Relaxed crystal structures

NiAs (P63/mmc), relaxed in r2SCAN-L:
{"group": "P6_3/mmc", "cell": {"a": 3.626, "c": 5.07}, "sites": [["Ni", "2a", 0, 0, 0], ["As", "2c", "1/3", "2/3", 0.25]]}

PrNi5Sn (P63/mmc), relaxed in r2SCAN:
{"group": "P6_3/mmc", "cell": {"a": 4.907, "c": 19.619}, "sites": [["Pr", "2a", 0, 0, 0], ["Pr", "2c", "1/3", "2/3", 0.25], ["Ni", "2b", 0, 0, 0.25], ["Ni", "2d", "1/3", "2/3", 0.75], ["Ni", "4f", "1/3", "2/3", 0.5446], ["Ni", "12k", 0.1664, 0.3328, 0.6474], ["Sn", "4f", "1/3", "2/3", 0.0874]]}
